Relaxed structures from a DFT study of an ordered monolayer of the sulfonic acid C18H38O3S (R-SO3H → RSO3* + H*, R = octadecyl, H* on a surface anion) on bare Cu2O(111)

They can include metastable forms, forms that only their symmetry keeps from distorting, and reference structures, such as a clean host or a free molecule. Many lattices were held, and may come from another functional. Learned potentials proposed many of the starting structures, and made any amorphous part.

A slab (54 C, 32 Cu, 114 H, 25 O and 3 S atoms), relaxed in rev-vdW-DF2 with the first 24 atoms held:
228
Lattice="0 10.3618 0 -5.9824 0 0 0 0 54" pbc="T T F"
O -2.482 1.739 1
O -5.474 6.92 1
Cu -1.04 2.603 1.627
Cu -4.031 7.784 1.627
Cu -2.604 0.077 1.687
Cu -3.858 2.662 1.716
Cu -5.595 5.258 1.687
Cu -0.867 7.843 1.716
O -5.477 3.472 2.111
O -2.486 8.653 2.111
Cu -2.011 4.684 2.224
Cu -5.002 9.865 2.224
O -0.15 0.395 3.472
O -3.141 5.576 3.472
Cu -5.933 3.676 3.914
Cu -2.941 8.857 3.914
Cu -4.649 1.229 4.211
Cu -1.657 1.218 4.158
Cu -4.649 6.399 4.158
Cu -1.658 6.41 4.211
Cu -3.211 3.872 4.252
Cu -0.219 9.053 4.252
O -3.14 2.11 4.836
O -0.149 7.291 4.836
O -0.221 3.869 5.78
O -3.245 8.982 5.782
Cu -0.248 2.149 6.505
Cu -1.763 9.869 6.501
Cu -4.709 4.694 6.562
Cu -1.708 4.684 6.559
Cu -3.202 7.273 6.572
Cu -4.705 9.878 6.562
Cu -3.305 2.156 6.669
Cu -0.147 7.201 6.665
O -0.263 0.405 7.174
O -3.199 5.53 7.296
O -3.482 2.219 8.504
O -0.107 7.179 8.5
Cu -1.629 8.121 8.908
Cu -4.569 8.166 8.888
Cu -3.305 0.423 8.955
Cu -0.575 0.627 8.99
Cu -1.952 3.078 9.075
Cu -3.185 5.803 9.145
Cu -5.005 3.019 9.161
Cu -0.346 5.509 9.219
O -3.073 9.043 9.628
O -0.492 3.824 10.004
H -3.111 8.907 10.635
O -0.764 0.695 10.889
O -3.666 6.191 10.908
H -0.613 3.692 10.997
O -5.755 8.842 11.213
O -4.341 0.524 11.255
S -5.659 10.251 11.558
O -3.52 3.521 11.994
H -3.369 1.068 12.242
S -3.303 6.778 12.245
O -3.15 8.244 12.16
O -1.091 3.245 12.521
H -5.616 6.893 12.648
S -2.49 2.976 12.846
O -2.17 6.119 12.883
O -2.699 1.429 12.96
H -4.912 5.303 13.039
C -4.79 6.391 13.177
C -5.838 0.108 13.319
H -0.016 1.193 13.443
H -1.881 9.715 13.41
H -4.838 10.211 13.71
H -0.672 8.575 13.959
C -0.946 9.64 13.976
H -2.635 4.558 14.525
H -4.844 3.27 14.646
C -2.688 3.458 14.553
C -4.741 6.769 14.657
H -4.688 7.867 14.766
H -0.905 6.561 14.856
H -3.953 1.81 15.119
H -1.783 3.081 15.059
H -3.821 6.369 15.124
C -3.954 2.912 15.197
H -0.003 5.122 15.301
H -1.281 0.863 15.408
C -5.979 6.226 15.388
C -1.157 10.124 15.409
H -3.279 9.756 15.514
H -2.292 8.394 16.05
H -0.248 9.925 16.013
C -2.369 9.497 16.09
C -4.041 3.309 16.671
H -4.102 4.408 16.766
H -0.183 2.942 16.857
C -0.092 6.617 16.864
H -2.232 6.318 17.013
H -0.128 7.72 16.955
H -3.105 3.011 17.185
H -5.152 1.558 17.284
C -5.228 2.659 17.377
H -5.157 6.303 17.402
H -1.275 4.906 17.468
C -2.529 9.952 17.538
H -2.604 0.696 17.572
C -1.316 6.009 17.556
H -4.66 9.615 17.697
H -1.608 9.699 18.102
H -3.672 8.234 18.177
C -3.735 9.337 18.241
C -5.334 3.039 18.851
H -5.41 4.139 18.947
H -1.473 2.652 19.022
C -1.455 6.393 19.031
H -1.509 7.495 19.121
H -3.592 6.071 19.178
H -4.396 2.756 19.37
H -0.453 1.281 19.469
C -0.537 2.382 19.553
H -2.621 4.665 19.624
H -0.537 6.094 19.575
C -2.672 5.768 19.716
C -3.864 9.753 19.703
H -3.938 0.494 19.772
H -0.009 9.396 19.869
H -2.935 9.48 20.243
H -4.99 8.014 20.32
C -5.061 9.115 20.403
C -0.662 2.773 21.023
H -0.742 3.874 21.106
H -2.784 2.39 21.179
C -2.805 6.148 21.192
H -2.858 7.25 21.285
H -4.941 5.827 21.352
H -1.769 1.021 21.643
H -5.712 2.499 21.555
C -1.854 2.122 21.719
H -1.883 5.847 21.731
H -3.966 4.419 21.785
C -4.017 5.521 21.883
C -5.188 9.506 21.873
H -5.261 0.246 21.958
H -1.333 9.144 22.031
H -4.259 9.224 22.408
H -0.332 7.76 22.476
C -0.404 8.861 22.566
C -1.991 2.521 23.186
H -4.114 2.137 23.34
H -2.076 3.622 23.264
C -4.138 5.894 23.361
H -0.29 5.567 23.528
H -4.192 6.995 23.46
H -1.061 2.254 23.727
H -3.099 0.766 23.798
C -3.183 1.867 23.879
H -3.214 5.591 23.892
H -5.293 4.16 23.955
C -0.533 9.245 24.038
C -5.346 5.262 24.055
H -0.606 10.346 24.127
H -2.661 8.883 24.199
H -1.659 7.496 24.637
H -5.586 8.962 24.572
C -1.731 8.597 24.73
C -3.318 2.259 25.348
H -3.405 3.36 25.43
H -5.441 1.875 25.516
C -5.463 5.632 25.534
H -5.516 6.734 25.635
H -1.614 5.304 25.702
H -2.385 1.991 25.883
H -4.422 0.5 25.957
C -4.506 1.601 26.045
H -0.633 3.897 26.124
H -4.537 5.328 26.062
C -0.686 4.999 26.228
C -1.855 8.976 26.204
H -1.928 10.078 26.297
H -3.982 8.615 26.377
H -0.923 8.692 26.733
H -2.978 7.226 26.803
C -3.049 8.326 26.901
C -4.625 1.986 27.517
H -4.703 3.087 27.605
H -0.768 1.624 27.712
C -0.803 5.363 27.708
H -0.857 6.463 27.815
H -2.936 5.038 27.871
H -3.689 1.71 28.042
H -5.741 0.235 28.13
C -5.811 1.336 28.227
H -5.86 5.055 28.234
H -1.959 3.623 28.274
C -2.01 4.723 28.394
C -3.164 8.7 28.378
H -3.226 9.802 28.475
H -5.293 8.357 28.557
H -2.233 8.405 28.901
H -4.302 6.959 28.982
C -4.362 8.06 29.079
C -5.904 1.713 29.704
H -5.951 2.815 29.799
H -2.053 1.437 29.942
C -2.133 5.065 29.879
H -4.266 4.76 30.024
H -2.182 6.163 30.003
H -4.969 1.408 30.214
H -1.097 10.356 30.295
C -1.116 1.093 30.424
H -3.308 3.327 30.392
H -1.213 4.743 30.408
C -3.35 4.421 30.544
C -4.473 8.437 30.557
H -4.515 9.538 30.649
H -0.641 8.131 30.754
H -3.548 8.127 31.08
H -5.651 6.714 31.198
C -5.687 7.814 31.244
C -1.158 1.428 31.916
H -1.11 2.526 32.042
C -3.462 4.729 32.036
H -3.32 1.299 32.173
H -3.535 5.814 32.215
H -5.751 8.105 32.305
H -0.248 1.027 32.4
H -4.352 4.255 32.481
H -2.457 10.146 32.522
C -2.401 0.881 32.617
H -2.579 4.361 32.584
H -2.406 1.128 33.69

A slab (54 C, 32 Cu, 114 H, 25 O and 3 S atoms), relaxed in rev-vdW-DF2 with the first 24 atoms held:
228
Lattice="0 10.3618 0 -5.9824 0 0 0 0 54" pbc="T T F"
O -2.482 1.739 1
O -5.474 6.92 1
Cu -1.04 2.603 1.627
Cu -4.031 7.784 1.627
Cu -2.604 0.077 1.687
Cu -3.858 2.662 1.716
Cu -5.595 5.258 1.687
Cu -0.867 7.843 1.716
O -5.477 3.472 2.111
O -2.486 8.653 2.111
Cu -2.011 4.684 2.224
Cu -5.002 9.865 2.224
O -0.15 0.395 3.472
O -3.141 5.576 3.472
Cu -5.933 3.676 3.914
Cu -2.941 8.857 3.914
Cu -4.649 1.229 4.211
Cu -1.657 1.218 4.158
Cu -4.649 6.399 4.158
Cu -1.658 6.41 4.211
Cu -3.211 3.872 4.252
Cu -0.219 9.053 4.252
O -3.14 2.11 4.836
O -0.149 7.291 4.836
O -0.212 3.832 5.788
O -3.231 8.999 5.788
Cu -0.24 2.122 6.548
Cu -1.747 9.875 6.533
Cu -4.702 4.675 6.565
Cu -1.695 4.67 6.556
Cu -3.184 7.28 6.566
Cu -4.695 9.879 6.593
Cu -3.287 2.136 6.67
Cu -0.123 7.191 6.659
O -0.25 0.39 7.257
O -3.187 5.527 7.282
O -3.445 2.188 8.506
O -0.059 7.157 8.487
Cu -4.514 8.124 8.887
Cu -1.583 8.092 8.899
Cu -3.299 0.388 8.966
Cu -0.67 0.586 9.071
Cu -4.964 2.995 9.15
Cu -1.921 3.04 9.097
Cu -3.131 5.788 9.134
Cu -0.278 5.475 9.174
O -3.024 9.002 9.63
O -0.447 3.805 9.984
H -3.051 8.867 10.636
O -3.453 6.122 10.945
O -0.87 0.511 11.016
H -0.512 3.718 10.99
O -4.411 0.513 11.086
O -5.684 8.729 11.149
S -5.591 10.133 11.526
H -1.87 0.994 12.13
O -3.266 3.477 12.058
O -3.049 8.216 12.172
S -3.139 6.745 12.274
O -0.819 3.331 12.528
H -5.454 6.802 12.695
S -2.197 2.972 12.88
O -1.989 6.144 12.94
O -2.295 1.405 12.974
H -4.713 5.222 13.048
C -4.611 6.309 13.205
C -5.61 10.282 13.305
H -5.686 1.005 13.489
H -1.678 9.575 13.471
H -4.593 9.954 13.583
H -0.484 8.412 13.976
C -0.722 9.486 14.004
C -2.422 3.378 14.597
H -2.431 4.48 14.599
H -4.566 3.09 14.673
C -4.547 6.656 14.693
H -4.517 7.752 14.828
H -0.7 6.384 14.919
H -3.617 1.658 15.119
H -1.5 3.036 15.096
H -3.609 6.269 15.134
C -3.666 2.756 15.221
H -5.732 4.965 15.333
C -5.757 6.068 15.434
C -0.896 9.965 15.445
H -1.006 0.706 15.451
H -3.021 9.616 15.566
H -5.963 9.749 16.032
H -2.041 8.241 16.079
C -2.108 9.344 16.133
C -3.768 3.129 16.701
H -3.847 4.226 16.808
H -5.888 2.732 16.885
C -5.839 6.441 16.915
H -5.885 7.542 17.017
H -1.99 6.118 17.08
H -2.83 2.841 17.215
H -4.857 1.357 17.297
C -4.946 2.456 17.401
H -4.912 6.132 17.439
H -1.015 4.714 17.52
H -2.336 0.522 17.64
C -1.067 5.816 17.615
C -2.259 9.779 17.588
H -4.389 9.432 17.75
H -1.336 9.518 18.144
H -3.395 8.048 18.207
C -3.462 9.15 18.287
C -5.052 2.824 18.879
H -5.132 3.923 18.982
H -1.189 2.43 19.06
C -1.197 6.189 19.093
H -1.261 7.29 19.19
H -3.33 5.845 19.251
H -4.111 2.543 19.392
H -0.162 1.058 19.49
C -0.249 2.158 19.583
H -0.272 5.895 19.629
H -2.341 4.446 19.68
H -3.667 0.283 19.841
C -2.403 5.547 19.782
C -3.589 9.544 19.756
H -5.715 9.173 19.926
H -2.657 9.267 20.29
H -4.705 7.792 20.359
C -4.781 8.892 20.454
C -0.365 2.538 21.057
H -0.449 3.638 21.149
H -2.485 2.147 21.229
C -2.529 5.914 21.262
H -4.66 5.568 21.433
H -2.594 7.015 21.364
H -5.409 2.265 21.581
H -1.462 0.776 21.668
C -1.549 1.877 21.758
H -3.668 4.168 21.849
H -1.601 5.62 21.792
C -4.903 9.267 21.929
H -4.98 0.006 22.026
C -3.73 5.268 21.956
H -1.046 8.892 22.099
H -0.033 7.51 22.527
H -3.969 8.984 22.456
C -0.111 8.61 22.625
C -1.673 2.258 23.231
H -1.76 3.359 23.321
H -3.794 1.868 23.397
C -3.845 5.629 23.438
H -3.906 6.729 23.546
H -5.976 5.285 23.613
H -2.772 0.495 23.836
H -0.738 1.987 23.76
C -2.859 1.596 23.928
H -4.984 3.883 24.026
H -2.915 5.329 23.961
C -5.044 4.984 24.134
C -0.231 8.982 24.102
H -0.307 10.082 24.2
H -2.355 8.611 24.278
H -5.278 8.698 24.626
H -1.345 7.225 24.698
C -1.42 8.325 24.8
C -2.985 1.974 25.401
H -3.071 3.074 25.493
H -5.108 1.588 25.571
C -5.157 5.344 25.616
H -5.216 6.444 25.724
H -1.306 5.004 25.791
H -2.05 1.702 25.93
H -4.087 0.212 26.004
C -4.172 1.312 26.098
H -4.227 5.041 26.138
H -0.317 3.599 26.201
C -0.375 4.7 26.311
C -1.534 8.693 26.278
H -1.604 9.794 26.38
H -3.662 8.336 26.458
H -0.6 8.402 26.8
H -2.66 6.942 26.872
C -2.727 8.043 26.977
C -4.29 1.69 27.572
H -4.367 2.79 27.665
H -0.432 1.328 27.768
C -0.487 5.057 27.793
H -0.541 6.157 27.904
H -2.62 4.73 27.965
H -3.353 1.411 28.095
H -5.405 10.298 28.178
C -5.475 1.037 28.28
H -5.542 4.748 28.315
H -1.64 3.316 28.361
C -1.691 4.415 28.482
C -2.837 8.407 28.457
H -4.967 8.07 28.641
H -2.896 9.508 28.562
H -3.98 6.665 29.048
H -1.905 8.105 28.976
C -4.035 7.765 29.156
C -5.566 1.406 29.759
H -5.611 2.507 29.86
H -1.715 1.136 30
C -1.804 4.756 29.968
H -3.939 4.468 30.131
H -1.845 5.856 30.092
H -4.631 1.097 30.267
H -0.765 10.048 30.338
C -0.779 0.784 30.477
H -2.988 3.028 30.493
H -0.883 4.43 30.491
C -3.02 4.122 30.644
C -4.139 8.127 30.638
H -4.173 9.227 30.741
H -0.308 7.833 30.839
H -3.214 7.806 31.155
H -5.325 6.406 31.269
C -5.355 7.506 31.324
C -0.816 1.107 31.97
H -0.766 2.204 32.105
C -3.117 4.433 32.136
H -2.977 0.975 32.232
H -3.173 5.52 32.314
H -5.886 0.702 32.449
H -5.413 7.789 32.387
H -4.01 3.973 32.589
H -2.111 9.821 32.575
C -2.056 0.556 32.673
H -2.235 4.054 32.678
H -2.059 0.8 33.746

A slab (54 C, 32 Cu, 114 H, 25 O and 3 S atoms), relaxed in rev-vdW-DF2 with the first 24 atoms held:
228
Lattice="0 10.3618 0 -5.9824 0 0 0 0 54" pbc="T T F"
O -2.482 1.739 1
O -5.474 6.92 1
Cu -1.04 2.603 1.627
Cu -4.031 7.784 1.627
Cu -2.604 0.077 1.687
Cu -3.858 2.662 1.716
Cu -5.595 5.258 1.687
Cu -0.867 7.843 1.716
O -5.477 3.472 2.111
O -2.486 8.653 2.111
Cu -2.011 4.684 2.224
Cu -5.002 9.865 2.224
O -0.15 0.395 3.472
O -3.141 5.576 3.472
Cu -5.933 3.676 3.914
Cu -2.941 8.857 3.914
Cu -4.649 1.229 4.211
Cu -1.657 1.218 4.158
Cu -4.649 6.399 4.158
Cu -1.658 6.41 4.211
Cu -3.211 3.872 4.252
Cu -0.219 9.053 4.252
O -3.14 2.11 4.836
O -0.149 7.291 4.836
O -0.222 3.847 5.782
O -3.247 8.981 5.782
Cu -0.251 2.129 6.514
Cu -1.766 9.863 6.509
Cu -4.708 4.678 6.556
Cu -1.708 4.671 6.555
Cu -3.199 7.27 6.571
Cu -4.708 9.867 6.575
Cu -3.317 2.145 6.669
Cu -0.128 7.167 6.666
O -0.268 0.389 7.197
O -3.198 5.522 7.287
O -3.524 2.197 8.5
O -0.061 7.107 8.501
Cu -3.296 0.392 8.95
Cu -4.521 8.108 8.889
Cu -1.584 8.053 8.898
Cu -0.633 0.623 9.008
Cu -5.068 2.988 9.136
Cu -1.998 3.042 9.108
Cu -3.176 5.737 9.145
Cu -0.34 5.454 9.247
O -3.012 9.002 9.611
O -0.538 3.776 10.052
H -3.049 8.846 10.61
O -0.78 0.64 10.928
H -0.642 3.641 11.042
O -3.579 5.909 10.959
O -5.524 8.893 11.023
O -4.324 0.706 11.115
S -5.549 10.283 11.467
H -3.848 2.057 11.776
O -3.438 2.937 12.139
O -3.058 8.037 12.119
S -3.201 6.58 12.261
O -1.022 3.136 12.652
H -5.51 6.704 12.707
O -2.061 5.941 12.905
S -2.272 2.566 13.137
H -4.81 5.121 13.103
C -4.674 6.21 13.228
C -5.574 10.319 13.243
O -2.335 1.149 13.39
H -1.575 9.464 13.362
H -5.745 1.016 13.497
H -4.533 10.058 13.501
H -0.294 8.358 13.816
C -0.619 9.404 13.892
H -2.785 4.454 14.44
C -2.686 3.383 14.667
C -4.604 6.594 14.709
H -4.814 3.01 14.821
H -4.537 7.691 14.814
H -0.769 6.405 14.93
H -3.683 6.19 15.168
H -3.788 1.639 15.285
H -1.764 3.249 15.262
H -0.852 0.559 15.412
C -3.885 2.736 15.355
H -5.856 4.956 15.352
H -2.938 9.571 15.397
C -0.802 9.817 15.354
C -5.84 6.059 15.451
H -5.895 9.523 15.947
H -2.05 8.147 15.954
C -2.062 9.252 15.997
C -3.981 3.128 16.831
H -4.083 4.224 16.932
C -5.921 6.433 16.934
H -0.107 2.675 17.021
H -5.957 7.533 17.039
H -2.076 6.119 17.089
H -3.032 2.862 17.337
H -5.022 1.334 17.448
C -2.23 9.714 17.442
H -2.283 0.46 17.47
C -5.141 2.432 17.542
H -1.109 4.713 17.541
H -4.999 6.114 17.459
C -1.157 5.816 17.63
H -4.367 9.416 17.574
H -1.322 9.446 18.019
H -3.41 8.021 18.074
C -3.455 9.125 18.131
C -5.262 2.811 19.016
H -5.357 3.91 19.108
C -1.297 6.195 19.107
H -1.395 2.388 19.179
H -3.433 5.863 19.243
H -1.354 7.296 19.202
H -4.322 2.547 19.541
H -0.355 1.038 19.644
C -3.597 9.55 19.59
H -3.672 0.292 19.651
C -0.458 2.138 19.718
H -2.458 4.462 19.696
H -0.379 5.896 19.652
H -5.723 9.187 19.734
C -2.515 5.564 19.788
H -2.672 9.281 20.14
H -4.723 7.811 20.205
C -4.799 8.914 20.281
C -0.6 2.541 21.185
H -2.719 2.136 21.331
H -0.692 3.641 21.258
C -2.66 5.943 21.264
H -4.797 5.617 21.399
H -2.716 7.045 21.357
H -5.651 2.282 21.727
C -4.943 9.313 21.746
H -5.023 0.053 21.824
H -1.694 0.782 21.817
H -3.826 4.212 21.849
H -1.744 5.643 21.81
C -1.79 1.884 21.881
C -3.879 5.315 21.943
H -1.086 8.938 21.879
H -0.082 7.563 22.346
H -4.018 9.039 22.293
C -0.163 8.664 22.428
C -1.943 2.297 23.344
H -2.037 3.398 23.408
C -4.02 5.692 23.419
H -4.065 1.898 23.482
H -4.071 6.794 23.514
H -0.175 5.371 23.556
H -1.016 2.043 23.896
C -0.312 9.057 23.895
H -3.045 0.54 23.967
C -3.138 1.642 24.034
H -5.188 3.964 24.003
H -3.104 5.388 23.963
H -2.438 8.686 24.029
H -0.391 10.159 23.976
C -5.239 5.066 24.098
H -5.371 8.782 24.443
H -1.437 7.308 24.493
C -1.515 8.409 24.576
C -3.294 2.05 25.497
H -5.417 1.656 25.635
H -3.386 3.151 25.566
C -5.376 5.443 25.574
H -1.53 5.119 25.716
H -5.428 6.545 25.67
H -2.368 1.793 26.05
C -1.661 8.801 26.045
H -4.4 0.294 26.115
H -4.458 5.139 26.115
H -1.735 9.903 26.127
C -4.491 1.395 26.186
H -0.558 3.714 26.161
H -3.79 8.441 26.188
C -0.61 4.816 26.256
H -2.794 7.056 26.644
H -0.737 8.521 26.591
C -2.866 8.158 26.73
C -4.641 1.801 27.65
H -4.724 2.902 27.721
C -0.743 5.194 27.732
H -0.786 1.434 27.804
H -0.797 6.295 27.826
H -2.879 4.875 27.885
H -3.716 1.535 28.199
C -3 8.55 28.2
H -5.765 0.053 28.257
C -5.84 1.154 28.342
H -1.908 3.463 28.31
H -5.806 4.892 28.271
H -3.066 9.653 28.281
C -1.957 4.564 28.416
H -5.13 8.202 28.362
H -2.074 8.265 28.738
H -4.139 6.815 28.822
C -4.203 7.918 28.899
C -5.968 1.544 29.813
H -0.04 2.646 29.899
C -2.081 4.928 29.896
H -2.121 1.263 30.007
H -2.123 6.029 30.002
H -4.217 4.643 30.052
H -5.045 1.246 30.348
H -3.271 3.209 30.448
H -1.164 4.609 30.431
C -4.327 8.322 30.368
H -4.374 9.425 30.437
H -1.17 10.184 30.38
C -1.194 0.921 30.509
C -3.302 4.306 30.575
H -0.495 8.007 30.556
H -3.404 8.028 30.904
H -5.5 6.609 31.049
C -5.543 7.71 31.062
C -1.27 1.255 31.999
H -1.234 2.353 32.126
C -3.402 4.65 32.061
H -5.616 8.032 32.114
H -3.437 1.11 32.212
H -3.458 5.741 32.212
H -0.368 0.86 32.502
H -4.295 4.2 32.524
H -2.52 4.285 32.612
H -2.57 9.963 32.582
C -2.523 0.699 32.675
H -2.553 0.948 33.747

A slab (32 Cu and 16 O atoms), relaxed in rev-vdW-DF2 with the first 24 atoms held:
48
Lattice="0 10.3618 0 -5.9824 0 0 0 0 54" pbc="T T F"
O -2.482 1.739 1
O -5.474 6.92 1
Cu -1.04 2.603 1.627
Cu -4.031 7.784 1.627
Cu -2.604 0.077 1.687
Cu -3.858 2.662 1.716
Cu -5.595 5.258 1.687
Cu -0.867 7.843 1.716
O -5.477 3.472 2.111
O -2.486 8.653 2.111
Cu -2.011 4.684 2.224
Cu -5.002 9.865 2.224
O -0.15 0.395 3.472
O -3.141 5.576 3.472
Cu -5.933 3.676 3.914
Cu -2.941 8.857 3.914
Cu -4.649 1.229 4.211
Cu -1.657 1.218 4.158
Cu -4.649 6.399 4.158
Cu -1.658 6.41 4.211
Cu -3.211 3.872 4.252
Cu -0.219 9.053 4.252
O -3.14 2.11 4.836
O -0.149 7.291 4.836
O -0.346 3.851 5.745
O -3.143 9.033 5.774
Cu -0.203 2.09 6.366
Cu -3.245 7.271 6.393
Cu -4.862 4.73 6.49
Cu -1.845 4.708 6.454
Cu -4.597 9.926 6.516
Cu -1.626 9.88 6.462
Cu -3.358 2.235 6.691
Cu -0.079 7.415 6.697
O -0.136 0.385 7.178
O -3.346 5.556 7.169
O -3.649 2.425 8.543
O -5.931 7.588 8.562
Cu -0.885 1.292 8.68
Cu -2.752 6.419 8.766
Cu -3.259 0.666 9.027
Cu -5.255 3.243 9.025
Cu -4.327 8.412 9.037
Cu -2.119 3.343 9.093
Cu -0.341 5.836 9.054
Cu -1.495 8.502 9.079
O -2.947 9.382 9.735
O -0.653 4.19 9.759

A slab (18 C, 16 Cu, 38 H, 11 O and 1 S atoms), relaxed in rev-vdW-DF2 with the first 12 atoms held:
84
Lattice="2.9912 -5.1809 0 2.9912 5.1809 0 0 0 54" pbc="T T F"
O 3.5 1.739 1
Cu 1.951 -2.578 1.627
Cu 3.378 0.077 1.687
Cu 2.124 2.662 1.716
O 3.496 -1.709 2.111
Cu 0.98 -0.497 2.224
O 2.842 -4.786 3.472
Cu 3.041 -1.505 3.914
Cu 1.334 1.229 4.211
Cu 4.325 1.218 4.158
Cu 2.772 3.872 4.252
O 2.842 2.11 4.836
O 2.766 -1.344 5.782
Cu 1.288 -0.487 6.541
Cu 4.254 -0.495 6.535
Cu 2.776 -3.049 6.554
Cu 2.796 2.087 6.672
O 5.759 0.381 7.221
O 2.77 2.118 8.508
Cu 4.234 -2.164 9.006
Cu 1.316 -2.149 8.972
Cu 2.775 -4.738 9.072
Cu 2.79 0.408 9.213
O 2.773 -1.351 9.857
H 2.748 -1.626 10.832
O 2.87 -4.771 10.931
O 3.634 1.291 11.565
S 5.052 1.232 11.916
O 2.685 -2.629 12.151
H 1.213 -0.48 12.903
H 4.68 -0.658 13.215
C 5.24 0.274 13.412
C 0.716 -0.005 13.764
H 1.244 0.947 13.953
H 4.71 0.844 14.194
H 2.75 -1.732 14.456
H 3.253 3.317 14.768
C 0.819 -0.929 14.98
C 2.263 -1.277 15.338
H 2.823 -0.345 15.556
H 0.319 -0.466 15.853
H 1.281 2.075 15.992
H 4.771 2.042 16.33
C 2.371 -2.223 16.533
C 3.808 -2.616 16.871
H 4.405 -1.701 17.054
H 1.899 -1.756 17.42
H 2.816 0.741 17.546
H 3.311 -4.453 17.905
C 3.914 -3.54 18.084
C 2.358 1.241 18.421
H 2.962 2.153 18.596
H 3.454 -3.045 18.962
H 4.348 -0.592 19.095
H 1.852 -0.586 19.466
C 2.462 0.323 19.638
C 3.897 -0.086 19.971
H 4.507 0.824 20.139
H 2.01 0.825 20.516
H 2.893 3.262 20.657
H 3.386 -1.907 21.025
C 3.998 -0.998 21.192
C 2.44 3.772 21.53
H 3.052 4.68 21.698
H 3.547 -0.49 22.067
H 4.421 1.936 22.234
H 1.921 1.955 22.585
C 2.534 2.862 22.754
C 3.964 2.449 23.103
H 1.586 -1.825 23.272
H 2.078 3.373 23.624
H 2.954 -4.553 23.826
H 3.439 0.632 24.154
C 4.047 1.541 24.329
C 2.483 -4.048 24.694
H 3.089 -3.14 24.879
H 3.582 2.052 25.194
H 1.485 -0.711 25.424
H 4.945 -0.69 25.729
C 5.553 0.215 25.915
C 1.003 -0.187 26.267
H 1.617 0.699 26.496
H 5.085 0.723 26.779
H 1.037 -0.855 27.141

A slab (18 C, 16 Cu, 38 H, 11 O and 1 S atoms), relaxed in rev-vdW-DF2 with the first 12 atoms held:
84
Lattice="2.9912 -5.1809 0 2.9912 5.1809 0 0 0 54" pbc="T T F"
O 3.5 1.739 1
Cu 1.951 -2.578 1.627
Cu 3.378 0.077 1.687
Cu 2.124 2.662 1.716
O 3.496 -1.709 2.111
Cu 0.98 -0.497 2.224
O 2.842 -4.786 3.472
Cu 3.041 -1.505 3.914
Cu 1.334 1.229 4.211
Cu 4.325 1.218 4.158
Cu 2.772 3.872 4.252
O 2.842 2.11 4.836
O 2.757 -1.345 5.783
Cu 1.28 -0.481 6.546
Cu 4.244 -0.492 6.547
Cu 2.765 -3.052 6.56
Cu 2.795 2.089 6.667
O 5.752 0.381 7.245
O 2.728 2.127 8.5
Cu 4.183 -2.122 8.917
Cu 1.257 -2.158 9.01
Cu 5.65 0.442 9.1
Cu 2.697 0.41 9.189
O 2.731 -1.35 9.823
H 2.82 -1.601 10.802
O 5.467 0.517 10.968
O 1.849 1.055 11.462
S 3.451 -3.954 11.888
O 3.054 -2.549 12.119
H 3.743 3.655 12.578
H 5.094 -1.414 13.233
C 3.15 4.065 13.412
C 0.25 0.41 13.459
H 5.34 0.861 13.913
H 1.133 0.742 14.026
H 3.411 1.43 14.131
H 1.796 -1.63 14.712
C 3.683 3.495 14.733
C 3.25 2.062 15.027
H 2.158 2.051 15.212
H 3.36 4.136 15.577
H 3.826 -0.612 15.659
H 5.066 1.542 16.085
C 3.971 1.471 16.239
C 3.6 0.02 16.542
H 2.505 -0.058 16.694
H 3.757 2.097 17.127
H 4.176 -2.627 17.215
H 5.416 -0.464 17.617
C 4.321 -0.539 17.768
C 3.953 -1.987 18.091
H 2.859 -2.062 18.247
H 4.096 0.099 18.646
H 1.549 0.554 18.765
H 2.783 2.721 19.163
C 1.689 2.643 19.317
C 1.326 1.194 19.642
H 3.223 -4.065 19.8
H 4.455 -1.899 20.194
H 1.917 -1.446 20.327
H 3.151 0.725 20.708
C 2.057 0.647 20.867
C 1.696 -0.801 21.2
H 0.603 -0.878 21.363
H 1.835 1.289 21.742
H 2.287 -3.436 21.906
H 3.524 -1.264 22.264
C 2.431 -1.339 22.427
C 2.07 -2.783 22.775
H 3.968 2.323 22.94
H 2.214 -0.689 23.297
H 5.636 -0.231 23.504
H 3.901 -3.243 23.832
C 2.808 -3.311 24.004
C 5.434 0.431 24.369
H 4.343 0.364 24.552
H 2.598 -2.65 24.868
H 3.036 2.964 25.103
H 1.291 -0.022 25.412
C 0.202 -0.096 25.594
C 2.824 3.644 25.945
H 4.74 -1.625 26.174
H 2.985 -4.617 26.457
H 3.385 3.28 26.819
